Relaxed structures from a DFT study of N on O's site in amorphous In-Ga-Zn oxide (In:Ga:Zn = 4:2:3)

They can include metastable forms and reference structures, such as a clean host or a free molecule. Learned potentials proposed many of the starting structures, and made any amorphous part.

A periodic cell (Ga16In32NO95Zn24, charge +1), relaxed in r2SCAN:
168
Lattice="12.9333 0 0 0 12.9333 0 0 0 12.9333" pbc="T T T"
O 4.623 5.565 -0.001
In 5.051 7.722 0.048
O 10.565 9.851 0.015
Zn 3.509 1.986 0.139
Zn 2.831 4.78 0.268
O 5.293 1.116 0.432
Ga 11.329 8.219 0.484
O 1.989 0.737 0.553
Zn 9.918 1.188 0.556
Zn 8.796 10.509 0.644
Ga 7.005 1.72 0.721
O 1.267 5.776 0.7
O 0.196 8.731 0.684
O 7.113 3.539 0.942
In 11.618 11.511 0.998
O 9.596 12.29 1.195
Zn 1.73 7.559 1.344
In 3.291 10.287 1.408
O 0.124 2.596 1.537
O 3.702 3.471 1.534
Zn 5.41 4.453 1.481
O 6.431 8.244 1.498
O 8.768 5.653 1.569
O 3.57 8.181 1.618
O 11.656 4.969 1.836
O 9.773 2.547 2.014
Zn 5.272 0.041 2.128
O 10.6 7.777 2.117
O 5.115 11.034 2.082
Zn 1.033 0.914 2.239
Ga 11.5 3.154 2.244
O 7.194 0.757 2.335
Zn 7.399 6.886 2.444
O 8.085 10.49 2.438
O 12.467 12.738 2.417
Zn 0.526 5.361 2.477
Ga 10.33 6.042 2.5
Ga 6.388 9.721 2.555
In 8.155 3.931 2.806
Zn 0.126 9.101 2.845
O 11.307 10.287 2.766
Ga 8.387 12.346 2.848
O 1.845 10.245 2.868
O 6.459 5.274 2.957
O 0.878 7.223 3.138
In 3.153 3.404 3.537
Zn 4.074 7.968 3.644
In 9.799 9.066 3.658
O 1.943 1.683 3.759
O 3.766 5.986 3.92
O 8.106 7.928 3.855
O 4.775 0.268 4.033
O 11.626 2.81 4.046
O 1.33 4.404 3.96
O 9.649 5.163 3.994
O 9.816 12.779 3.952
O 5.095 3.215 4.169
O 5.6 9.308 4.215
In 12.001 11.769 4.208
Zn 6.222 1.596 4.445
In 9.939 1.817 4.539
O 8.004 2.696 4.505
O 7.395 12.085 4.614
Zn 0.466 2.701 4.655
In 5.433 5.115 4.833
O 12.805 9.739 4.773
In 1.901 6.366 4.867
O 10.895 7.556 4.889
In 1.897 10.202 5
In 5.522 11.362 5.049
In 2.873 0.427 5.196
O 2.948 8.32 5.234
O 0.994 12.257 5.154
Zn 6.943 8.155 5.354
Ga 10.184 5.997 5.523
O 9.532 9.892 5.568
O 3.532 11.363 5.63
Ga 12.153 8.464 5.894
In 9.149 11.87 5.865
O 6.374 6.429 5.99
O 3.347 2.218 6.146
O 11.244 12.434 6.061
O 0.536 7.24 6.198
O 6.337 1.69 6.465
O 0.137 1.999 6.498
O 9.78 2.081 6.635
Zn 7.952 2.84 6.574
O 2.106 4.902 6.625
O 11.331 4.998 6.62
In 0.12 12.793 7.048
Zn 1.729 2.973 7.087
O 9.246 6.616 7.089
O 7.262 9.002 7.066
Ga 4.819 2.493 7.236
Zn 2.838 8.337 7.206
O 4.901 4.379 7.283
O 1.629 9.97 7.262
O 5.569 11.445 7.315
In 9.39 8.773 7.364
O 11.505 9.164 7.452
O 2.211 0.134 7.567
In 11.506 3.008 7.551
Zn 6.663 5.604 7.664
In 0.408 5.862 7.695
O 8.383 12.429 7.674
Zn 6.554 0.166 7.768
In 3.3 11.258 7.809
O 7.617 3.96 8.059
Ga 3.353 5.016 8.085
Ga 5.974 9.764 8.076
Ga 10.385 5.688 8.234
Zn 9.548 0.848 8.281
O 2.438 6.813 8.309
O 4.163 9.341 8.335
O 0.22 3.971 8.56
O 4.966 1.224 8.683
O 2.731 3.092 8.782
O 11.761 6.719 8.785
In 0.134 9.777 8.752
O 12.636 11.818 8.845
O 10.207 4.054 8.959
O 11.14 1.506 9.175
In 2.77 1.062 9.35
O 6.495 6.309 9.407
O 9.196 8.676 9.451
O 8.081 1.486 9.603
Ga 7.789 3.346 9.768
O 6.385 9.547 9.851
O 3.065 11.624 9.916
O 3.446 5.263 9.979
Ga 2.438 7.07 10.197
O 1.646 8.896 10.187
In 1.453 4.096 10.288
In 7.563 7.816 10.356
Zn 12.136 7.304 10.526
O 12.001 9.328 10.534
In 11.932 12.884 10.505
O 9.884 12.076 10.629
O 0.94 0.973 10.664
In 10.776 3.051 10.713
O 6.128 3.363 10.694
O 0.928 6.158 10.73
In 3.614 9.72 10.66
In 5.583 1.315 10.756
In 10.027 9.977 10.848
Ga 8.397 0.175 10.915
In 5.322 5.364 10.888
O 6.664 12.392 10.856
O 8.871 3.771 11.237
O 3.916 7.674 11.167
O 3.637 0.987 11.259
Ga 6.48 10.622 11.362
O 12.513 3.837 11.515
O 9.785 6.636 11.707
In 2.046 12.407 11.795
Zn 0.565 9.715 11.884
O 8.095 9.947 11.905
O 6.87 6.665 11.995
O 11.298 1.423 12.095
O 2.239 3.317 12.06
O 12.799 11.683 12.142
N 11.186 6.834 12.164
O 5.069 9.908 12.272
O 8.254 1.18 12.44
In 0.47 2.132 12.496
In 8.396 5.278 12.531
Zn 12.598 5.495 12.533
O 2.404 10.468 12.479

A periodic cell (Ga16In32NO95Zn24, charge +1), relaxed in HSE06:
168
Lattice="12.9333 0 0 0 12.9333 0 0 0 12.9333" pbc="T T T"
In 5.053 7.736 0.027
O 10.564 9.852 0.022
Zn 3.504 1.972 0.142
Zn 2.855 4.78 0.244
O 1.973 0.746 0.544
O 5.267 1.073 0.455
Ga 11.343 8.236 0.509
Zn 9.907 1.197 0.554
Zn 8.804 10.553 0.649
Ga 6.979 1.667 0.738
O 1.299 5.772 0.716
O 0.202 8.76 0.714
O 7.083 3.463 0.992
In 11.613 11.498 1.022
O 9.627 12.304 1.227
Zn 1.733 7.56 1.35
Zn 5.428 4.434 1.444
In 3.284 10.279 1.421
O 0.085 2.557 1.522
O 3.703 3.481 1.522
O 8.771 5.631 1.524
O 6.424 8.232 1.477
O 3.573 8.19 1.594
O 11.662 4.965 1.877
O 9.774 2.554 2.019
O 10.566 7.771 2.111
O 5.109 10.995 2.082
Zn 5.271 12.928 2.143
Zn 1.019 0.906 2.233
Ga 11.494 3.156 2.253
O 7.181 0.716 2.351
Zn 7.412 6.88 2.421
O 8.072 10.501 2.428
O 12.506 12.669 2.442
Zn 0.529 5.377 2.485
Ga 10.319 6.034 2.483
Ga 6.403 9.691 2.565
In 8.155 3.916 2.774
O 11.296 10.272 2.797
O 6.471 5.268 2.925
Zn 0.149 9.111 2.866
O 1.88 10.228 2.904
Ga 8.379 12.332 2.881
O 0.895 7.226 3.146
In 3.136 3.386 3.504
Zn 4.051 8.002 3.65
In 9.798 9.051 3.675
O 1.942 1.676 3.758
O 8.06 7.988 3.816
O 3.768 6.029 3.92
O 4.77 0.258 4.049
O 11.618 2.79 4.047
O 1.35 4.401 3.959
O 9.618 5.194 3.983
O 9.798 12.795 3.983
O 5.049 3.232 4.184
O 5.586 9.31 4.219
In 12.009 11.75 4.229
Zn 6.197 1.621 4.446
In 9.921 1.831 4.538
O 8.001 2.711 4.493
O 7.394 12.035 4.631
Zn 0.46 2.7 4.656
In 5.434 5.136 4.765
O 12.818 9.736 4.793
In 1.913 6.367 4.869
O 10.893 7.558 4.889
In 1.899 10.205 5.029
In 5.507 11.358 5.043
In 2.867 0.42 5.196
O 0.998 12.257 5.177
O 2.932 8.326 5.257
Zn 6.934 8.136 5.362
Ga 10.194 5.992 5.518
O 9.515 9.877 5.586
O 3.524 11.369 5.648
Ga 12.157 8.452 5.898
In 9.154 11.855 5.868
O 6.407 6.376 5.956
O 11.254 12.393 6.068
O 3.336 2.178 6.175
O 0.524 7.208 6.178
O 6.336 1.703 6.463
O 0.138 2.003 6.506
O 9.795 2.095 6.627
Zn 7.959 2.838 6.582
O 2.125 4.906 6.635
O 11.334 4.992 6.61
Zn 1.734 2.976 7.102
O 9.288 6.625 7.094
O 7.248 8.957 7.092
In 0.114 12.803 7.053
Ga 4.812 2.478 7.239
Zn 2.836 8.344 7.227
O 4.891 4.351 7.318
O 1.618 9.969 7.288
O 5.566 11.445 7.289
In 9.392 8.765 7.372
O 11.506 9.141 7.456
O 2.192 0.122 7.604
In 11.516 3.014 7.556
Zn 6.621 5.543 7.644
Zn 6.554 0.157 7.734
In 0.432 5.865 7.694
O 8.392 12.451 7.654
In 3.28 11.26 7.824
O 7.641 3.955 8.082
Ga 3.355 5.007 8.1
Ga 5.959 9.781 8.051
Ga 10.428 5.694 8.228
Zn 9.562 0.86 8.278
O 2.431 6.81 8.321
O 4.157 9.363 8.338
O 0.237 3.982 8.546
O 4.964 1.214 8.678
O 2.72 3.081 8.808
O 11.804 6.708 8.795
In 0.108 9.8 8.755
O 12.623 11.833 8.844
O 10.245 4.068 8.963
O 11.162 1.516 9.171
In 2.753 1.059 9.361
O 6.385 6.325 9.352
O 9.163 8.678 9.454
O 8.143 1.5 9.625
Ga 7.8 3.336 9.787
O 6.394 9.596 9.821
O 3.046 11.617 9.93
O 3.453 5.263 9.982
Ga 2.443 7.069 10.201
In 7.468 7.828 10.223
O 1.616 8.893 10.206
In 1.452 4.092 10.283
Zn 12.178 7.339 10.525
O 11.973 9.356 10.526
In 11.924 12.885 10.511
O 9.886 12.073 10.618
O 0.933 0.96 10.679
In 5.566 1.311 10.73
In 10.778 3.051 10.706
O 6.133 3.344 10.689
O 0.956 6.142 10.749
In 3.572 9.733 10.685
O 6.656 12.421 10.834
Ga 8.401 0.171 10.921
In 5.331 5.338 10.874
In 9.999 9.973 10.859
O 3.636 0.987 11.249
O 8.883 3.816 11.237
O 3.898 7.698 11.172
Ga 6.472 10.65 11.344
O 12.516 3.829 11.5
O 9.916 6.663 11.673
In 2.036 12.417 11.805
O 6.913 6.689 11.91
Zn 0.541 9.742 11.899
O 8.096 10.051 11.904
O 11.284 1.435 12.077
O 2.228 3.318 12.053
N 11.264 6.853 12.191
O 5.071 9.909 12.234
O 12.784 11.695 12.161
O 8.236 1.15 12.457
In 0.462 2.137 12.488
In 8.488 5.395 12.459
Zn 12.669 5.504 12.494
O 2.403 10.497 12.502
O 4.659 5.575 12.898

A periodic cell (Ga16In32NO95Zn24, net moment 1 μB), relaxed in r2SCAN:
168
Lattice="12.9333 0 0 0 12.9333 0 0 0 12.9333" pbc="T T T"
In 5.162 7.753 0.028
O 10.54 9.868 0.036
Zn 3.571 1.967 0.17
Zn 2.879 4.8 0.261
Ga 11.321 8.253 0.495
O 2 0.761 0.554
Zn 9.891 1.234 0.553
O 5.184 0.914 0.658
O 0.192 8.716 0.706
Zn 8.795 10.633 0.703
Ga 6.902 1.538 0.828
O 1.335 5.816 0.752
In 11.637 11.525 1.026
O 6.972 3.312 1.104
O 8.822 5.672 1.323
O 9.666 12.351 1.285
Zn 5.437 4.429 1.425
Zn 1.805 7.597 1.407
O 6.544 8.304 1.442
In 3.47 10.265 1.425
O 3.693 3.491 1.536
O 0.164 2.611 1.562
O 3.66 8.157 1.644
O 11.7 5 1.802
O 9.807 2.574 2.025
O 10.585 7.785 2.119
Ga 11.536 3.177 2.238
Zn 1.061 0.926 2.259
Zn 7.504 6.877 2.28
Zn 5.245 12.858 2.301
Ga 10.312 6.029 2.417
O 5.224 10.915 2.385
O 7.197 0.685 2.485
Zn 0.55 5.398 2.512
O 8.202 10.499 2.522
O 12.534 12.706 2.452
In 8.177 3.94 2.68
Ga 6.602 9.537 2.789
O 11.33 10.287 2.794
O 6.515 5.331 2.853
Zn 0.169 9.13 2.853
O 1.948 10.193 2.871
Ga 8.42 12.325 2.975
O 0.91 7.244 3.181
In 3.157 3.411 3.547
Zn 4.06 7.982 3.69
O 7.948 8.118 3.731
In 9.811 9.067 3.689
O 1.943 1.697 3.784
O 9.617 5.251 3.938
O 11.643 2.796 4.03
O 1.342 4.42 3.986
O 3.779 6.001 3.973
O 9.846 12.816 4.061
O 4.786 0.291 4.165
O 5.101 3.241 4.158
In 12.005 11.789 4.249
Zn 6.261 1.652 4.418
O 5.595 9.204 4.373
In 9.899 1.9 4.519
O 8.005 2.805 4.49
Zn 0.463 2.738 4.705
In 5.525 5.146 4.718
O 7.421 12.002 4.708
O 12.817 9.748 4.787
In 1.908 6.358 4.938
O 10.881 7.573 4.919
In 1.906 10.209 5.01
In 5.492 11.319 5.019
In 2.857 0.445 5.241
O 0.991 12.269 5.196
O 2.924 8.317 5.284
Zn 6.954 8.077 5.436
Ga 10.292 5.933 5.554
O 9.471 9.87 5.615
O 3.511 11.368 5.664
O 6.621 6.261 5.932
Ga 12.163 8.476 5.908
In 9.173 11.874 5.959
O 3.3 2.27 6.133
O 11.271 12.307 6.158
O 0.541 7.268 6.264
O 6.35 1.795 6.445
O 11.548 4.87 6.376
O 0.128 1.985 6.526
O 9.751 2.094 6.631
Zn 7.959 2.944 6.61
O 2.033 4.931 6.693
Zn 1.697 2.992 7.143
O 9.361 6.582 7.083
In 0.121 12.786 7.113
Ga 4.791 2.559 7.18
O 7.199 8.831 7.22
O 4.821 4.427 7.309
Zn 2.761 8.348 7.251
O 1.581 10.003 7.297
O 5.573 11.452 7.289
In 9.416 8.736 7.381
In 11.475 3.052 7.521
O 11.53 9.095 7.509
O 2.208 0.165 7.619
In 0.189 5.787 7.633
Zn 6.525 0.197 7.654
Zn 6.51 5.561 7.701
O 8.361 12.517 7.72
In 3.258 11.276 7.836
O 7.633 4.05 8.127
Ga 3.297 5.096 8.142
Ga 5.923 9.799 8.083
Zn 9.533 0.922 8.345
O 4.107 9.382 8.337
O 2.396 6.849 8.381
O 4.952 1.263 8.593
O 0.189 3.944 8.625
Ga 9.96 5.787 8.673
O 2.726 3.116 8.814
In 0.116 9.746 8.82
O 10.165 3.977 8.938
O 11.625 6.55 8.89
O 12.65 11.781 8.921
O 11.195 1.498 9.17
O 5.93 6.53 9.22
In 2.808 1.1 9.4
O 9.018 9.035 9.391
O 8.139 1.602 9.719
Ga 7.984 3.502 9.859
O 6.205 9.637 9.908
O 8.856 6.294 10.039
In 7.38 7.814 9.975
O 3.094 11.671 9.969
O 3.364 5.29 10.068
O 1.619 8.964 10.245
In 1.456 4.127 10.309
Ga 2.418 7.107 10.252
Zn 12.111 7.253 10.545
In 11.965 12.908 10.543
In 5.697 1.464 10.568
O 11.921 9.186 10.634
O 9.918 12.159 10.642
O 0.993 0.971 10.707
In 10.854 3.044 10.712
O 6.237 3.493 10.661
In 3.652 9.758 10.692
O 0.88 6.23 10.829
O 6.637 12.476 10.768
In 5.335 5.415 10.888
In 9.975 10.068 10.869
Ga 8.386 0.185 10.953
O 3.792 1.09 11.26
O 3.845 7.748 11.267
O 9.034 3.844 11.404
Ga 6.446 10.731 11.395
O 12.542 3.883 11.564
In 2.101 12.415 11.835
O 6.924 6.832 11.861
Zn 0.606 9.719 11.936
O 8.102 10.266 11.946
O 11.339 1.436 12.128
O 2.258 3.338 12.073
In 8.902 5.825 12.114
O 12.81 11.652 12.155
N 11.017 6.724 12.3
O 5.066 10.01 12.369
O 8.183 1.086 12.534
In 0.513 2.16 12.524
Zn 12.72 5.568 12.538
O 2.435 10.491 12.555
O 4.676 5.593 12.918

A periodic cell (Ga16In32NO95Zn24, net moment 1 μB), relaxed in HSE06:
168
Lattice="12.9333 0 0 0 12.9333 0 0 0 12.9333" pbc="T T T"
In 5.157 7.761 0.004
O 10.54 9.862 0.03
Zn 3.552 1.959 0.177
Zn 2.881 4.8 0.245
O 1.98 0.768 0.549
Zn 9.889 1.237 0.547
Ga 11.314 8.259 0.516
O 5.186 0.933 0.65
O 0.183 8.719 0.71
Zn 8.805 10.659 0.693
Ga 6.904 1.536 0.83
O 1.331 5.8 0.754
In 11.634 11.511 1.042
O 6.978 3.303 1.119
O 8.819 5.668 1.331
O 9.691 12.356 1.289
Zn 5.447 4.434 1.399
Zn 1.792 7.583 1.394
O 6.505 8.288 1.448
In 3.43 10.257 1.434
O 0.118 2.578 1.541
O 3.697 3.502 1.53
O 3.642 8.166 1.613
O 11.693 4.994 1.846
O 9.796 2.589 2.013
O 10.577 7.776 2.131
Ga 11.519 3.176 2.246
Zn 1.039 0.926 2.256
Zn 7.496 6.882 2.283
O 5.199 10.911 2.305
Zn 5.261 12.845 2.291
Ga 10.301 6.024 2.431
O 7.192 0.666 2.471
Zn 0.544 5.409 2.52
O 8.174 10.512 2.497
O 12.567 12.644 2.467
In 8.176 3.936 2.685
O 6.518 5.32 2.849
Ga 6.576 9.561 2.753
O 11.32 10.272 2.813
Zn 0.181 9.128 2.874
O 1.959 10.183 2.902
Ga 8.407 12.32 2.987
O 0.924 7.244 3.183
In 3.141 3.4 3.518
Zn 4.042 8.017 3.681
O 7.946 8.132 3.721
In 9.808 9.054 3.701
O 1.945 1.694 3.782
O 11.634 2.757 4.023
O 1.359 4.421 3.983
O 9.605 5.261 3.955
O 3.78 6.043 3.967
O 9.826 12.827 4.066
O 4.79 0.278 4.165
O 5.055 3.26 4.186
O 5.586 9.244 4.344
In 12.017 11.769 4.258
Zn 6.228 1.675 4.442
In 9.889 1.897 4.536
O 8.001 2.797 4.484
Zn 0.455 2.743 4.704
In 5.507 5.166 4.684
O 7.42 11.976 4.71
O 12.833 9.75 4.802
In 1.923 6.369 4.933
O 10.884 7.576 4.933
In 1.913 10.217 5.034
In 5.499 11.328 5.052
In 2.86 0.441 5.234
O 1.002 12.27 5.211
O 2.923 8.333 5.295
Zn 6.938 8.084 5.417
Ga 10.298 5.938 5.566
O 9.496 9.872 5.618
O 3.516 11.38 5.682
O 6.565 6.271 5.927
Ga 12.173 8.473 5.913
In 9.181 11.864 5.946
O 11.28 12.314 6.138
O 3.299 2.225 6.173
O 0.545 7.253 6.244
O 11.558 4.862 6.358
O 6.342 1.8 6.466
O 0.13 1.995 6.531
O 9.763 2.117 6.631
Zn 7.959 2.931 6.632
O 2.052 4.935 6.689
O 9.383 6.588 7.103
In 0.119 12.801 7.106
Ga 4.78 2.542 7.214
Zn 1.707 2.993 7.158
O 7.208 8.855 7.182
Zn 2.783 8.362 7.265
O 1.591 10.004 7.315
O 5.581 11.449 7.292
O 4.82 4.4 7.354
In 9.424 8.74 7.377
In 11.487 3.064 7.525
O 11.542 9.1 7.506
In 0.193 5.774 7.598
O 2.19 0.147 7.651
Zn 6.535 0.191 7.664
Zn 6.508 5.539 7.689
O 8.379 12.533 7.687
In 3.256 11.279 7.851
Ga 3.299 5.096 8.142
Ga 5.939 9.795 8.078
O 7.648 4.043 8.155
Zn 9.55 0.928 8.337
O 2.428 6.85 8.377
O 4.122 9.405 8.356
O 4.949 1.245 8.617
O 0.221 3.954 8.603
Ga 10 5.81 8.699
O 2.723 3.096 8.838
In 0.107 9.78 8.814
O 10.218 4.007 8.934
O 11.673 6.559 8.865
O 12.63 11.803 8.908
O 11.206 1.511 9.168
O 5.996 6.496 9.244
In 2.781 1.09 9.408
O 9.029 9.053 9.373
O 8.165 1.588 9.717
Ga 7.94 3.462 9.877
O 6.278 9.618 9.878
In 7.419 7.802 9.987
O 3.067 11.656 9.98
O 3.373 5.286 10.064
O 8.96 6.37 10.091
Ga 2.429 7.101 10.24
O 1.596 8.956 10.242
In 1.457 4.126 10.3
Zn 12.189 7.295 10.495
In 11.954 12.915 10.541
In 5.652 1.427 10.592
O 11.914 9.21 10.621
O 9.917 12.159 10.635
O 0.977 0.959 10.719
In 10.841 3.047 10.698
O 6.208 3.448 10.682
In 3.609 9.762 10.708
O 0.899 6.225 10.834
O 6.633 12.478 10.767
In 5.342 5.396 10.88
In 9.973 10.074 10.859
Ga 8.383 0.181 10.954
O 3.756 1.066 11.262
O 3.833 7.756 11.258
O 9.02 3.858 11.374
Ga 6.454 10.715 11.357
O 12.539 3.874 11.536
In 2.081 12.421 11.843
O 6.94 6.822 11.86
Zn 0.58 9.736 11.939
O 8.111 10.299 11.935
O 11.325 1.451 12.105
O 2.239 3.34 12.065
In 8.899 5.815 12.128
O 12.791 11.662 12.167
O 5.07 9.988 12.305
N 11.009 6.698 12.357
O 8.178 1.076 12.534
In 0.498 2.165 12.51
Zn 12.734 5.559 12.511
O 2.429 10.51 12.565
O 4.683 5.597 12.892

A periodic cell (Ga16In32NO95Zn24, charge -1), relaxed in r2SCAN:
168
Lattice="12.9333 0 0 0 12.9333 0 0 0 12.9333" pbc="T T T"
In 5.169 7.76 0.021
O 10.544 9.851 0.043
Zn 3.607 1.958 0.123
Zn 2.873 4.8 0.252
O 2.033 0.743 0.53
Ga 11.29 8.185 0.467
Zn 9.899 1.219 0.552
O 5.171 0.878 0.702
O 1.317 5.805 0.731
O 0.166 8.711 0.717
Zn 8.803 10.628 0.704
Ga 6.888 1.497 0.835
In 11.642 11.485 1.038
O 6.959 3.271 1.111
O 8.818 5.648 1.334
O 9.681 12.34 1.304
Zn 5.444 4.424 1.399
Zn 1.788 7.585 1.38
In 3.457 10.255 1.437
O 3.7 3.483 1.521
O 6.536 8.294 1.451
O 0.172 2.565 1.569
O 3.649 8.149 1.641
O 11.717 4.961 1.873
O 9.822 2.546 2.041
O 10.579 7.777 2.135
Zn 1.089 0.89 2.241
Ga 11.555 3.146 2.259
Zn 7.514 6.866 2.27
Zn 5.231 12.83 2.323
Ga 10.32 6.014 2.404
O 5.219 10.892 2.384
O 7.2 0.668 2.508
Zn 0.575 5.393 2.511
O 8.196 10.489 2.519
O 12.575 12.656 2.45
In 8.185 3.934 2.654
O 6.511 5.321 2.84
Ga 6.599 9.522 2.8
O 11.322 10.28 2.821
Zn 0.165 9.114 2.85
O 1.951 10.189 2.89
Ga 8.428 12.306 2.985
O 0.93 7.236 3.187
In 3.168 3.394 3.53
Zn 4.041 7.976 3.69
O 7.934 8.114 3.733
In 9.806 9.052 3.692
O 1.961 1.671 3.769
O 9.612 5.247 3.936
O 11.664 2.746 4.046
O 1.358 4.401 3.989
O 3.768 5.997 3.973
O 9.853 12.801 4.069
O 4.79 0.272 4.182
O 5.105 3.232 4.169
In 12.016 11.777 4.258
Zn 6.28 1.64 4.377
O 5.584 9.202 4.384
In 9.9 1.887 4.508
O 8.016 2.805 4.468
Zn 0.49 2.715 4.702
In 5.524 5.15 4.699
O 7.431 11.982 4.722
O 12.834 9.739 4.788
O 10.883 7.572 4.926
In 1.903 6.344 4.961
In 1.915 10.201 5.027
In 5.5 11.308 5.04
O 1.002 12.27 5.214
In 2.866 0.439 5.25
O 2.928 8.307 5.305
Zn 6.953 8.084 5.446
Ga 10.283 5.93 5.542
O 9.467 9.866 5.619
O 3.516 11.363 5.686
O 6.568 6.285 5.937
Ga 12.164 8.475 5.908
In 9.19 11.87 5.975
O 3.286 2.283 6.113
O 11.287 12.305 6.164
O 0.529 7.26 6.275
O 6.357 1.786 6.397
O 11.523 4.873 6.395
O 0.134 1.99 6.534
O 9.75 2.088 6.622
Zn 7.959 2.958 6.56
O 2.001 4.933 6.718
O 9.32 6.581 7.046
Ga 4.804 2.571 7.119
In 0.139 12.804 7.122
Zn 1.695 2.994 7.152
O 7.219 8.858 7.22
O 4.795 4.429 7.301
Zn 2.788 8.358 7.274
O 1.597 10.008 7.311
O 5.579 11.459 7.296
In 9.429 8.722 7.385
In 11.466 3.05 7.519
O 11.528 9.139 7.486
O 2.236 0.192 7.645
Zn 6.526 0.208 7.626
Zn 6.479 5.562 7.706
In 0.162 5.806 7.673
O 8.362 12.533 7.726
In 3.257 11.297 7.866
O 7.616 4.052 8.056
Ga 5.937 9.81 8.094
Ga 3.281 5.09 8.163
Zn 9.5 0.968 8.36
O 2.406 6.858 8.384
O 4.118 9.413 8.371
O 4.966 1.299 8.542
Ga 9.925 5.776 8.628
O 0.129 3.961 8.657
O 2.682 3.142 8.828
O 11.548 6.602 8.842
In 0.114 9.759 8.816
O 10.115 3.956 8.94
O 12.685 11.809 8.919
O 11.188 1.504 9.173
O 5.863 6.578 9.186
In 2.857 1.134 9.44
O 9.096 8.872 9.438
O 8.127 1.668 9.747
Ga 8.086 3.668 9.828
O 8.669 6.051 9.947
O 6.281 9.642 9.893
In 7.376 7.772 9.966
O 3.104 11.703 10.015
O 3.353 5.299 10.085
O 1.636 8.982 10.242
In 1.424 4.168 10.334
Ga 2.38 7.116 10.262
In 5.82 1.578 10.462
In 11.961 12.905 10.538
O 6.32 3.611 10.613
Zn 11.908 7.248 10.573
O 11.938 9.272 10.578
O 9.916 12.158 10.611
O 1.015 0.966 10.716
In 10.879 3.042 10.723
In 3.641 9.762 10.713
O 6.65 12.497 10.714
O 0.828 6.247 10.783
Ga 8.392 0.196 10.94
In 5.332 5.455 10.879
In 9.982 10.058 10.873
O 3.939 1.215 11.221
O 3.831 7.745 11.278
Ga 6.457 10.762 11.365
O 9.096 3.832 11.459
O 12.55 3.875 11.594
In 2.03 12.364 11.843
O 6.943 6.852 11.86
Zn 0.564 9.674 11.919
O 8.114 10.313 11.937
O 11.352 1.413 12.13
O 2.262 3.334 12.069
In 9.008 5.847 12.103
N 11.003 6.734 12.248
O 12.812 11.649 12.16
O 5.083 10.023 12.34
In 0.532 2.159 12.526
O 8.182 1.042 12.554
Zn 12.617 5.593 12.572
O 2.421 10.455 12.571
O 4.678 5.6 12.918
